Relaxed structures: amorphous SiO2/HfO2 with an oxide layer of 75% Nb and 25% Sm

Each slab has the added oxide between SiO2 below and HfO2 above. Learned potentials melted, quenched and relaxed it. DFT then relaxed only its middle, for up to 12 steps.

A slab (Hf24Nb6O114Si24Sm2), relaxed in r2SCAN:
170
Lattice="10.5 0 0 0 10.5 0 0 0 30" pbc="T T F"
O 8.543 4.627 5.446
O 1.223 1.496 5.477
O 0.797 4.043 5.47
O 10.306 6.548 5.468
O 5.775 4.204 5.707
O 3.434 2.932 5.761
O 0.224 9.252 5.806
Si 10.056 5 5.95
Si 1.808 2.898 6.086
Si 1.114 0.074 6.258
Si 7.151 4.893 6.27
O 6.842 6.506 6.302
O 2.092 7.518 6.298
O 2.669 10.062 6.311
Si 0.482 7.724 6.35
O 4.549 8.046 6.608
Si 4.738 3.371 6.664
Si 3.081 8.616 6.946
Si 5.918 7.465 7.239
O 5.706 2.26 7.434
O 0.391 0.531 7.626
O 10.038 4.964 7.581
O 1.788 3.089 7.723
O 7.397 4.171 7.717
O 6.677 8.809 7.721
O 8.363 1.619 7.811
O 4.088 4.281 7.86
O 0.072 7.45 7.925
Si 7.131 2.637 8.201
Si 9.507 0.617 8.434
O 5.611 6.534 8.531
O 2.691 8.867 8.511
O 8.942 9.605 8.539
Si 2.647 4.184 8.596
O 1.87 5.605 8.585
Si 0.286 5.98 8.606
Si 7.537 9.067 9.066
O 7.81 7.599 9.663
O 9.842 1.299 9.847
O 6.907 2.625 9.786
Si 6.65 6.481 9.891
O 2.505 3.589 10.108
O 10.181 5.827 10.061
Si 2.893 9.03 10.088
O 6.846 10.006 10.175
O 7.61 5.219 10.326
O 4.285 9.799 10.251
O 2.915 7.562 10.76
O 1.747 9.943 10.795
Si 9.095 5.116 11.016
Si 5.543 10.203 11.147
O 5.846 6.996 11.195
Si 9.527 1.927 11.278
O 9.597 3.562 11.26
Si 6.71 2.29 11.352
O 5.471 1.276 11.515
Si 2.606 4.193 11.601
O 4.013 5.054 11.559
O 8.074 1.533 11.853
Si 3.181 6.46 11.893
O 1.786 5.569 12.08
O 0.127 1.101 12.187
O 6.494 3.584 12.247
Si 0.956 10.14 12.191
O 9.177 5.976 12.401
O 0.14 8.767 12.423
O 5.553 9.376 12.521
O 2.267 3.035 12.672
Nb 5.797 7.506 13.082
O 3.906 7.161 13.152
O 7.774 8.396 13.214
Nb 9.403 7.593 13.39
O 1.916 0.076 13.454
O 6.522 5.806 13.584
Si 6.65 4.18 13.754
Nb 1.535 1.886 14.01
O 8.125 3.768 14.309
O 10.345 2.382 14.644
O 5.497 3.639 14.709
O 9.884 9.694 14.746
O 5.849 8.009 14.988
O 9.308 7.245 15.148
O 2.653 2.21 15.342
Si 8.835 2.695 15.31
O 7.982 1.337 15.437
Sm 7.622 9.703 15.402
O 1.31 7.446 15.489
O 3.659 6.172 15.784
Sm 4 3.9 16.201
Nb 0.196 8.89 16.176
O 9.124 3.439 16.723
Hf 5.075 7.281 16.655
Nb 2.119 6.575 16.941
O 1.472 10.006 16.862
O 1.895 4.682 16.971
O 9.042 9.161 17.22
O 6.017 9.133 17.261
O 5.577 5.456 17.385
O 3.396 8.141 17.416
O 0.93 7.738 18.096
O 3.998 3.285 18.615
Hf 9.225 3.882 18.608
O 3.998 0.306 18.733
O 0.565 2.726 18.691
O 7.271 3.003 18.716
O 3.221 5.906 18.723
O 7.352 0.398 18.849
Hf 2.215 9.454 18.793
O 0.273 5.274 18.937
O 7.744 5.452 18.925
Nb 5.684 9.755 19
Hf 2.045 4.123 19.066
Hf 5.878 4.356 19.059
O 0.363 10.356 19.136
Hf 8.932 9.58 19.198
O 7.13 8.487 19.626
O 4.602 8.413 19.752
O 9.415 7.944 20.231
Hf 0.471 1.508 20.336
Hf 3.934 1.688 20.343
Hf 0.45 6.689 20.328
O 2.066 8.02 20.343
Hf 7.386 1.763 20.395
O 9.197 2.728 20.354
Hf 7.681 6.716 20.422
Hf 3.701 6.813 20.426
O 2.226 2.747 20.581
O 5.626 2.89 20.634
O 5.664 5.766 20.641
O 2.296 0.245 20.728
O 5.672 0.315 20.807
O 9.065 0.286 20.876
O 2.123 5.41 20.885
O 9.256 5.553 20.99
O 0.42 1.427 22.508
O 3.927 1.424 22.503
O 7.432 1.424 22.503
O 0.43 6.679 22.517
O 3.936 6.679 22.509
O 7.431 6.677 22.512
O 7.43 4.149 22.703
O 0.428 4.153 22.706
O 3.931 4.151 22.694
O 0.426 9.399 22.709
O 3.927 9.399 22.702
O 7.43 9.396 22.704
Hf 2.176 0.016 22.991
Hf 5.679 0.012 22.986
Hf 9.176 0.016 22.992
Hf 2.181 5.269 22.993
Hf 5.681 5.268 22.991
Hf 9.178 5.269 22.998
Hf 0.426 2.681 24.093
Hf 3.929 2.681 24.085
Hf 7.427 2.676 24.089
Hf 0.428 7.932 24.102
Hf 3.929 7.93 24.095
Hf 7.428 7.929 24.099
O 2.176 1.389 24.459
O 5.679 1.385 24.455
O 9.174 1.386 24.466
O 2.182 3.829 24.515
O 5.675 3.827 24.515
O 9.176 3.828 24.523
O 2.187 6.637 24.467
O 5.679 6.635 24.468
O 9.177 6.636 24.474
O 2.178 9.081 24.523
O 5.678 9.078 24.519
O 9.176 9.08 24.527

A slab (Hf24Nb6O114Si24Sm2), relaxed in r2SCAN:
170
Lattice="10.5 0 0 0 10.5 0 0 0 30" pbc="T T F"
O 4.267 8.167 5.407
O 4.216 2.88 5.536
O 5.078 5.465 5.461
O 3.462 0.288 5.65
O 9.48 2.924 5.848
O 1.594 2.156 5.93
O 6.843 3.628 5.9
O 1.657 8.867 6.046
Si 5.203 6.975 6.087
Si 3.172 1.799 6.207
Si 5.261 3.991 6.161
O 6.788 7.422 6.189
Si 3.259 9.254 6.158
O 10.28 0.239 6.283
O 8.656 5.58 6.37
O 9.494 8.159 6.419
Si 0.085 1.847 6.479
Si 8.335 3.964 6.474
Si 0.212 9.227 6.77
Si 8.275 7.118 6.851
O 4.516 6.729 7.526
O 3.715 9.208 7.728
O 3.427 1.845 7.818
O 4.916 3.97 7.773
O 0.013 2.103 8.08
O 8.313 3.641 8.055
O 0.502 9.185 8.388
O 8.092 7.309 8.471
Si 3.869 7.798 8.526
Si 4.4 2.756 8.746
Si 9.313 2.744 8.949
O 2.362 7.375 8.954
O 5.733 1.923 9.141
O 8.469 1.412 9.323
Si 1.065 8.186 9.48
O 10.351 7.176 9.821
Si 8.794 7.636 9.87
O 4.746 7.877 9.893
O 3.761 3.299 10.149
O 8.637 9.234 10.088
O 10.084 3.478 10.182
Si 8.412 0.281 10.454
O 1.324 9.232 10.674
Si 5.726 1.438 10.769
O 5.154 5.378 10.752
O 8.098 6.765 11.011
O 6.923 0.415 11.07
Si 4.806 6.902 11.191
O 1.501 5.159 11.253
O 4.438 0.658 11.437
Si 4.633 3.975 11.39
O 9.53 0.711 11.527
Si 0.399 3.957 11.51
O 5.843 2.862 11.612
O 3.376 6.867 11.933
O 1.345 2.818 12.247
O 5.927 7.398 12.252
Si 1.309 9.026 12.265
Si 1.962 6.243 12.356
Si 7.363 6.645 12.437
O 0.896 7.465 12.466
O 9.873 4.489 12.587
O 2.812 9.387 12.684
O 3.989 4.229 12.846
O 7.13 5.09 12.827
Si 3.814 0.133 12.852
O 8.181 2.136 13.213
O 0.321 9.857 13.184
Nb 9.552 0.812 13.409
O 2.997 1.328 13.579
O 8.352 7.284 13.564
Si 1.785 2.364 13.751
O 1.922 5.807 13.942
O 4.852 10.002 13.919
Nb 7.178 3.532 13.993
O 0.379 1.756 14.346
Sm 9.861 5.688 14.349
O 8.496 10.187 14.498
Hf 3.708 5.042 14.739
O 6.078 2.312 14.991
O 2.234 3.368 14.988
O 8.439 4.018 15.116
O 5.735 4.986 15.092
O 4.136 7.027 15.201
O 6.577 8.098 15.183
O 10.277 7.836 15.29
Nb 8.53 8.487 15.307
Nb 4.878 9.094 15.617
O 5.798 0.051 16.35
O 0.234 5.261 16.441
O 8.087 6.347 16.377
Nb 6.13 6.412 16.362
Sm 1.856 7.286 16.411
Si 6.176 1.646 16.477
O 3.242 9.197 16.571
O 2.948 5.196 16.68
Hf 1.474 3.751 17.021
O 8.618 9.088 17.076
O 7.607 1.842 17.174
O 0.131 2.298 17.169
O 5.371 8.012 17.33
O 4.957 2.258 17.356
O 5.52 5.428 17.767
Hf 9.421 5.656 17.997
O 10.371 7.428 18.144
Hf 9.188 2.056 18.442
O 2.74 7.227 18.461
O 2.82 3.367 18.635
O 2.699 0.253 18.679
O 8.36 3.927 18.721
Hf 3.835 8.911 18.81
O 0.502 4.563 18.866
O 8.038 7.032 18.902
Nb 9.102 8.736 18.912
O 8.447 0.168 18.997
Hf 4.121 1.689 19.032
Hf 3.919 5.714 19.088
O 5.284 10.351 19.268
O 4.891 7.443 19.82
O 0.347 1.89 19.912
O 0.053 9.388 19.884
O 5.722 2.16 20.161
Hf 1.524 0.153 20.34
Hf 6.926 0.361 20.312
Hf 1.569 3.559 20.299
Hf 7.05 3.74 20.337
O 5.602 5.117 20.266
Hf 6.714 6.906 20.417
O 7.747 8.87 20.631
O 2.845 5.149 20.69
O 2.932 9.191 20.698
O 2.854 1.912 20.791
O 8.156 1.994 20.76
O 8.1 5.42 20.89
O 1.648 0.174 22.436
O 6.897 0.172 22.436
O 1.647 3.672 22.438
O 6.895 3.674 22.438
O 1.647 7.174 22.435
O 6.898 7.169 22.435
O 4.175 0.174 22.637
O 9.427 0.17 22.636
O 4.175 3.676 22.636
O 9.425 3.668 22.637
O 4.176 7.174 22.634
O 9.426 7.171 22.633
Hf 3.065 1.924 22.92
Hf 8.314 1.919 22.922
Hf 3.064 5.425 22.921
Hf 8.315 5.42 22.92
Hf 3.065 8.923 22.921
Hf 8.316 8.922 22.92
Hf 0.403 0.169 24.023
Hf 5.65 0.172 24.023
Hf 0.401 3.668 24.023
Hf 5.65 3.674 24.024
Hf 0.4 7.169 24.022
Hf 5.653 7.172 24.022
O 1.699 1.921 24.394
O 4.505 1.926 24.449
O 6.945 1.921 24.392
O 9.757 1.919 24.448
O 1.699 5.423 24.394
O 4.508 5.426 24.448
O 6.949 5.425 24.395
O 9.758 5.42 24.445
O 1.699 8.921 24.394
O 4.507 8.922 24.447
O 6.947 8.925 24.392
O 9.757 8.92 24.447

A slab (Hf24Nb6O114Si24Sm2), relaxed in r2SCAN:
170
Lattice="10.5 0 0 0 10.5 0 0 0 30" pbc="T T F"
O 6.141 0.869 5.352
O 5.346 5.989 5.531
O 4.824 8.987 5.473
O 8.602 1.873 5.639
O 6.362 3.542 5.579
O 3.577 0.885 5.973
Si 7.016 2.098 5.979
Si 4.957 0.007 6.08
O 0.947 1.643 6.113
O 10.083 3.88 6.102
Si 5.143 7.518 6.14
O 1.465 5.712 6.207
O 9.335 6.486 6.163
Si 9.977 2.309 6.448
Si 5.979 4.816 6.509
O 6.708 7.78 6.621
Si 10.425 5.354 6.659
Si 2.174 0.802 6.793
O 1.809 9.721 6.765
Si 7.979 6.825 7.039
O 3.753 7.246 7.003
O 7.331 5.355 7.228
Si 2.366 6.455 7.357
O 6.782 2.084 7.592
O 5.356 10.391 7.678
O 5.014 4.557 7.789
O 1.222 7.476 7.903
O 9.706 1.882 7.995
Si 1.21 9.049 8.112
O 10.347 5.186 8.274
Si 6.513 0.741 8.449
O 2.41 1.189 8.389
O 8.545 7.534 8.358
O 10.334 9.829 8.388
O 2.702 5.34 8.484
O 7.905 10.429 8.467
Si 9.359 0.531 8.829
Si 4.13 4.897 9.105
O 2.188 9.373 9.411
Si 2.481 0.424 9.806
Si 10.067 5.037 9.836
O 6.147 1.405 9.871
Si 8.245 7.313 9.938
O 4.239 3.484 9.972
O 4.628 6.128 10.018
O 8.673 5.781 10.229
O 9.344 0.779 10.418
O 9.842 3.522 10.367
O 3.844 0.839 10.515
O 6.742 7.508 10.513
Si 4.86 2.09 10.586
O 9.303 8.306 10.651
O 1.383 0.999 10.815
O 0.759 5.661 10.779
Si 5.292 7.085 11.145
O 4.469 8.459 11.478
Si 10.494 0.78 11.555
Si 9.402 3.318 11.925
O 7.856 2.943 12.097
O 5.266 2.313 12.152
Si 9.695 8.504 12.208
Si 0.478 5.766 12.384
O 10.476 9.905 12.387
O 10.255 2.055 12.532
O 5.364 6.242 12.559
O 9.782 4.691 12.71
O 0.096 7.284 12.75
O 8.327 8.517 13.019
Si 4.18 9.079 12.996
O 3.23 10.326 13.263
O 1.689 5.35 13.358
Nb 6.579 2.529 13.5
O 5.644 9.485 13.618
O 3.653 7.755 13.83
Si 4.67 6.494 14.055
O 7.377 4.241 14.215
O 7.581 1.088 14.348
Hf 7.072 8.485 14.468
O 5.311 2.74 14.841
O 3.968 5.256 14.826
O 5.882 7.028 15.005
Sm 2.674 0.884 15.1
O 2.322 3.243 15.157
Nb 1.692 4.987 15.236
O 8.465 6.79 15.328
O 1.015 9.742 15.322
O 10.353 4.808 15.563
Nb 8.283 4.75 15.729
O 1.82 6.971 15.74
O 7.917 9.247 16.145
Nb 8.198 1.057 16.201
O 8.524 2.904 16.243
Hf 4.38 3.767 16.372
Nb 1.589 8.581 16.569
O 6.408 4.684 16.655
O 3.753 1.977 16.885
Nb 8.686 7.658 17.018
O 3.032 9.741 16.951
O 9.8 0.655 17.061
O 2.746 4.953 17.128
O 6.834 0.838 17.374
O 10.311 8.265 17.464
O 8.481 5.678 17.573
Hf 6.556 5.655 18.466
O 4.84 4.383 18.564
O 1.988 7.452 18.608
O 7.631 7.686 18.624
Sm 3.108 0.782 18.728
O 1.298 2.269 18.846
Hf 3.243 5.884 18.822
O 4.969 6.986 18.831
Hf 10.203 1.005 19.022
O 8.498 2.282 19.026
O 5.113 1.736 19.224
O 1.044 10.06 19.318
Hf 6.94 0.9 19.421
O 8.744 10.238 19.738
O 6.939 4.586 20.074
O 3.439 9.541 20.196
O 6.361 9.674 20.242
O 2.991 4.536 20.274
Hf 1.619 8.435 20.327
Hf 4.853 3.259 20.405
O 10.276 4.538 20.353
Hf 1.372 3.351 20.528
Hf 4.935 8.276 20.494
Hf 8.295 8.436 20.466
Hf 8.601 3.538 20.562
O 10.171 7.716 20.815
O 3.189 2.105 20.949
O 3.2 7.114 20.949
O 10.22 1.974 20.981
O 6.763 2.161 21.028
O 6.72 7.228 21.033
O 1.452 3.217 22.611
O 4.946 3.22 22.61
O 8.454 3.217 22.608
O 1.451 8.467 22.607
O 4.946 8.469 22.606
O 8.454 8.467 22.604
O 1.455 0.691 22.801
O 4.954 0.694 22.8
O 8.455 0.692 22.802
O 1.457 5.939 22.802
O 4.954 5.943 22.801
O 8.456 5.941 22.796
Hf 3.204 1.812 23.094
Hf 6.705 1.809 23.093
Hf 10.206 1.809 23.094
Hf 3.204 7.06 23.093
Hf 6.706 7.059 23.088
Hf 10.207 7.058 23.089
Hf 1.455 4.474 24.195
Hf 4.954 4.477 24.193
Hf 8.456 4.475 24.189
Hf 1.454 9.722 24.191
Hf 4.954 9.726 24.191
Hf 8.455 9.721 24.189
O 3.206 0.375 24.62
O 6.704 0.373 24.619
O 10.206 0.372 24.621
O 3.204 3.184 24.566
O 6.704 3.185 24.561
O 10.205 3.182 24.564
O 3.207 5.626 24.622
O 6.708 5.625 24.616
O 10.204 5.624 24.618
O 3.202 8.434 24.562
O 6.705 8.433 24.556
O 10.204 8.43 24.559

A slab (Hf24Nb6O114Si24Sm2), relaxed in r2SCAN:
170
Lattice="10.5 0 0 0 10.5 0 0 0 30" pbc="T T F"
O 1.266 4.502 5.43
O 0.423 7.21 5.539
O 9.204 5.132 5.607
O 2.024 1.841 5.756
O 6.231 4.824 5.795
O 1.295 9.807 5.824
O 7.524 7.031 5.864
O 6.347 9.361 5.945
Si 0.225 5.643 5.995
O 9.134 9.117 5.979
O 3.734 3.728 6.139
Si 7.704 5.474 6.202
Si 2.143 3.384 6.259
Si 0.193 8.676 6.264
O 3.873 10.435 6.348
Si 7.675 8.526 6.426
Si 2.305 0.413 6.489
Si 4.957 4.532 6.824
Si 5.14 9.681 7.021
O 4.251 5.845 7.462
O 0.579 5.734 7.589
O 1.551 3.405 7.801
O 7.866 5.01 7.75
O 4.654 8.32 7.76
O 0.396 8.59 7.855
O 5.615 3.677 8.041
O 2.048 0.667 8.073
O 7.579 8.41 8.051
O 5.914 10.472 8.222
O 7.849 2.363 8.49
Si 4.088 7.032 8.55
Si 7.139 3.821 8.57
Si 1.022 4.642 8.713
O 2.556 7.418 8.9
Si 7.001 9.549 9.045
O 8.411 10.38 8.98
Si 1.189 8.236 9.204
Si 1.341 0.697 9.535
Si 8.67 1.347 9.53
O 10.331 1.39 9.627
O 10.335 4.229 9.817
O 2.002 5.118 9.92
O 4.772 6.66 9.985
O 0.095 7.34 9.955
O 1.358 9.633 10.017
O 7.197 4.228 10.172
O 2.423 1.518 10.417
O 6.599 9.42 10.587
O 5.088 1.037 10.913
O 7.786 1.329 10.945
Si 0.828 4.733 11.047
O 8.296 6.478 10.992
Si 9.771 7.055 11.282
Si 6.496 0.383 11.36
Si 3.608 1.357 11.516
Si 7.49 5.139 11.47
Si 4.712 6.454 11.62
O 0.161 5.877 11.971
O 1.459 3.707 12.081
O 3.488 5.483 12.118
O 6.083 5.643 12.106
O 3.853 2.832 12.247
O 9.722 8.352 12.24
O 4.798 7.761 12.516
O 3.163 0.413 12.711
Si 2.926 4.097 12.712
O 8.276 4.503 12.776
O 6.535 0.023 12.93
O 8.59 6.756 14.113
Nb 9.905 8.45 14.129
Si 8.768 5.125 14.231
Sm 6.209 7.567 14.175
O 10.457 10.274 14.188
O 2.735 3.915 14.288
Sm 3.119 1.696 14.448
O 8.101 1.756 14.602
O 0.987 7.722 14.57
Nb 6.61 0.658 14.739
O 10.221 4.644 14.736
O 5.346 1.879 14.797
O 8.024 9.266 14.813
O 5.109 9.468 15.117
Hf 9.891 1.278 15.282
O 1.094 2.196 15.527
O 7.751 4.681 15.455
O 4.916 6.283 15.513
O 2.17 5.853 15.751
Hf 1.047 4.158 16.166
O 9.853 8.226 16.336
O 3.488 0.909 16.578
Hf 1.268 7.448 16.649
O 2.757 8.848 16.637
O 6.752 0.024 16.701
Nb 3.839 5.534 16.749
O 7.033 7.65 16.719
Nb 8.205 9.132 16.774
Nb 4.372 9.695 16.803
O 9.374 3.103 16.936
O 3.269 3.704 16.884
Si 7.969 4.017 16.922
O 9.593 0.315 16.951
O 6.752 3.014 17.296
O 0.503 5.689 17.648
O 2.828 6.612 17.98
O 1.187 3.062 18.126
O 8.013 5.175 18.132
Hf 2.89 2.015 18.17
O 5.033 8.497 18.249
O 5.187 5.635 18.297
Hf 10.102 1.739 18.542
O 4.718 0.398 18.576
O 1.405 0.605 18.589
Hf 6.566 7.169 18.679
O 8.296 8.569 18.695
O 8.094 1.018 18.879
Hf 6.257 1.919 18.865
O 0.921 8.092 19.043
O 4.318 2.927 19.261
Hf 1.312 6.181 19.447
O 9.559 3.039 19.903
O 6.671 3.409 20.099
Hf 8.448 4.583 20.074
Hf 4.891 4.662 20.081
Nb 4.706 9.596 20.105
Hf 1.477 9.765 20.07
Hf 8.081 9.967 20.126
O 3.224 8.554 20.273
O 6.384 8.576 20.301
O 10.055 0.164 20.397
O 3.074 5.595 20.457
O 6.607 5.934 20.458
O 10.028 5.878 20.481
O 3.117 0.524 20.56
O 6.356 0.569 20.584
O 1.301 4.609 22.184
O 4.804 4.601 22.187
O 8.3 4.604 22.184
O 1.296 9.855 22.183
O 4.802 9.852 22.189
O 8.292 9.855 22.187
O 1.301 1.879 22.385
O 4.801 1.876 22.392
O 8.299 1.88 22.388
O 1.299 7.132 22.369
O 4.798 7.126 22.377
O 8.296 7.129 22.374
Hf 3.049 0.765 22.679
Hf 6.55 0.762 22.68
Hf 10.048 0.765 22.673
Hf 3.046 6.012 22.667
Hf 6.548 6.01 22.667
Hf 10.047 6.014 22.662
Hf 4.803 3.347 23.774
Hf 1.301 3.351 23.77
Hf 8.303 3.35 23.772
Hf 1.297 8.595 23.763
Hf 4.799 8.593 23.767
Hf 8.297 8.594 23.766
O 3.048 4.639 24.139
O 6.553 4.638 24.142
O 10.05 4.64 24.135
O 3.043 9.883 24.142
O 6.546 9.882 24.147
O 10.044 9.884 24.138
O 3.05 2.199 24.206
O 6.552 2.197 24.208
O 10.052 2.199 24.201
O 3.045 7.444 24.193
O 6.547 7.441 24.194
O 10.049 7.444 24.189

A slab (Hf24Nb6O114Si24Sm2), relaxed in r2SCAN:
170
Lattice="10.5 0 0 0 10.5 0 0 0 30" pbc="T T F"
O 4.432 2.27 5.369
O 1.666 3.479 5.486
O 6.175 0.134 5.654
O 9.395 3.806 5.713
O 7.003 2.709 5.787
O 8.606 9.774 6.038
Si 5.783 1.675 6.096
Si 3.135 2.977 6.102
O 7.207 5.324 6.329
O 6.801 7.912 6.311
Si 0.353 3.848 6.437
Si 7.929 3.869 6.44
O 0.163 8.031 6.361
Si 7.053 9.508 6.481
O 0.58 0.2 6.595
O 3.737 4.37 6.667
O 2.503 6.864 6.814
Si 10.016 9.482 6.777
O 2.725 1.775 7.107
O 0.433 5.36 7.054
Si 6.63 6.561 7.216
Si 0.928 6.899 7.267
Si 3.577 5.791 7.413
O 5.041 6.431 7.505
Si 1.262 1.297 7.597
O 0.365 2.667 7.584
O 5.627 1.62 7.731
O 8.175 3.65 8.026
O 6.676 9.743 8.053
O 9.646 9.429 8.346
O 7.392 6.573 8.661
Si 6.426 0.661 8.788
O 2.892 5.455 8.844
O 0.65 7.372 8.822
O 1.536 0.612 9.026
O 7.923 1.244 9.051
Si 8.057 2.822 9.387
Si 10.223 8.52 9.547
O 5.61 0.329 10.133
Si 7.86 6.831 10.183
O 6.772 3.329 10.308
O 2.807 3.425 10.34
O 8.896 8.058 10.314
Si 3.132 5.029 10.393
Si 1.684 0.022 10.497
O 0.622 9.327 10.641
O 9.029 2.745 10.711
O 8.754 5.588 10.712
O 3.195 9.963 10.746
O 4.624 5.37 10.946
O 6.58 7.102 11.118
Si 4.527 0.209 11.298
O 1.557 1.291 11.502
Si 2.673 2.457 11.624
O 2.147 5.646 11.556
Si 7.67 2.965 11.669
O 4.151 1.765 11.772
Si 5.333 6.469 11.934
O 0.068 4.301 12.22
Si 9.221 5.183 12.217
O 4.242 7.599 12.296
O 6.989 1.74 12.43
O 8.029 4.168 12.694
Si 1.513 4.735 12.767
O 4.934 10.181 12.767
O 2.393 3.377 12.904
O 9.506 6.441 13.18
O 5.906 5.87 13.326
Nb 5.504 1.674 13.733
Nb 3.623 8.67 13.79
O 5.927 3.439 14.21
O 10.004 9.032 14.22
O 1.414 5.317 14.266
O 2.076 7.721 14.275
O 2.635 10.251 14.313
O 3.8 1.961 14.599
Si 6.274 4.951 14.61
Hf 0.183 7.131 14.607
O 6.242 0.697 14.978
O 4.782 8.447 15.101
O 7.725 5.143 15.288
Nb 2.741 0.947 15.792
O 5.202 5.342 15.809
Nb 9.98 9.949 15.808
O 0.798 0.845 16.044
O 10.274 5.93 16.202
O 8.298 10.263 16.291
Sm 1.725 4.768 16.56
Sm 6.021 9.756 16.627
O 10.498 8.412 16.75
Hf 8.799 4.703 16.896
O 3.741 10.46 16.911
O 3.048 2.705 17.028
O 10.374 3.44 16.971
Si 5.24 6.411 17
O 6.495 7.466 16.969
O 7.147 3.126 17.12
O 3.701 6.865 17.215
O 5.986 0.735 18.48
O 8.684 6.233 18.525
O 5.597 5.848 18.552
O 1.502 6.408 18.597
O 1.687 3.829 18.739
O 8.566 8.842 18.718
O 1.669 8.969 18.688
O 1.642 1.297 18.788
O 8.737 1.257 18.752
Nb 7.002 2.433 18.768
O 8.724 3.726 18.805
Hf 10.405 7.855 18.802
O 5.182 8.673 18.809
Nb 3.21 2.596 18.947
O 5.069 3.163 18.927
Hf 10.413 2.542 18.971
Hf 3.265 7.823 18.983
Hf 6.988 7.631 19.063
Hf 5.287 10.3 20.214
Hf 1.663 10.365 20.224
Hf 8.635 10.352 20.233
Hf 5.215 4.834 20.269
Hf 8.71 5.092 20.288
Hf 1.61 5.22 20.254
O 6.957 3.844 20.365
O 3.34 3.982 20.443
O 10.408 9.244 20.353
O 3.564 1.305 20.473
O 10.465 3.971 20.498
O 3.425 9.305 20.473
O 3.43 6.513 20.555
O 10.371 6.546 20.629
O 6.936 9.135 20.551
O 6.946 1.206 20.733
O 10.434 1.257 20.693
O 6.967 6.399 20.69
O 1.693 0.118 22.339
O 5.195 0.122 22.339
O 8.701 0.117 22.34
O 1.692 5.367 22.34
O 5.191 5.37 22.338
O 8.701 5.369 22.34
O 1.693 2.646 22.535
O 5.19 2.649 22.532
O 8.69 2.646 22.537
O 1.689 7.896 22.539
O 5.189 7.897 22.535
O 8.687 7.895 22.538
Hf 3.441 1.534 22.823
Hf 6.939 1.536 22.824
Hf 10.441 1.533 22.823
Hf 3.438 6.785 22.824
Hf 6.938 6.784 22.826
Hf 10.439 6.783 22.826
Hf 1.692 4.119 23.924
Hf 5.19 4.12 23.923
Hf 8.693 4.12 23.924
Hf 1.69 9.37 23.925
Hf 5.19 9.371 23.924
Hf 8.691 9.369 23.924
O 3.44 0.165 24.295
O 6.942 0.164 24.294
O 10.442 0.163 24.297
O 3.442 2.974 24.349
O 6.938 2.975 24.348
O 10.442 2.973 24.347
O 3.44 5.415 24.297
O 6.941 5.414 24.294
O 10.443 5.414 24.299
O 3.441 8.225 24.35
O 10.438 8.223 24.349
O 6.936 8.223 24.352
